Relaxed point defects in NaGdTiO4 (Pbcm)

Each is one defect in a periodic cell, named by the atoms that it adds and removes. Nearby atoms may have rearranged, and its site needn't be the most stable one. Unless it was free, the lattice is the bulk crystal's, which may come from another functional.

One interstitial Na atom (Gd4Na5O16Ti4, net moment 0.1 μB), relaxed in r2SCAN with the lattice free:
29
Lattice="-11.9365 0.006 -0.0067 11.9337 -0.0046 -5.4811 -11.934 -5.482 -0.0051" pbc="T T T"
O -9.017 -4.184 -5.413
O -3.39 -4.175 -5.42
Na 0.468 -4.197 -5.399
O -3.13 -1.432 -5.421
O 3.314 -1.44 -5.411
O -6.715 -3.111 -4.352
O -12.926 -5.389 -4.2
Gd -7.202 -5.436 -4.161
Ti -2.759 -0.011 -4.099
Ti -8.982 -2.797 -4.035
Gd -4.568 -2.679 -3.921
Na -1.119 -2.556 -3.928
O 1.181 -2.649 -3.884
Na 1.279 -0.363 -3.747
O 6.859 -0.371 -3.74
O -15.067 -4.171 -2.681
O -8.62 -4.18 -2.674
O -8.436 -1.434 -2.676
O -2.807 -1.434 -2.675
Na -10.699 -2.505 -1.603
O -5.084 -2.499 -1.61
Na -1.119 -0.168 -1.566
O 1.181 -0.225 -1.46
Gd -4.568 -0.189 -1.431
Ti -14.682 -2.84 -1.27
Ti -8.982 -0.075 -1.313
Gd -7.207 -2.921 -1.188
O -12.926 -2.993 -1.124
O -18.649 -5.24 -1.004
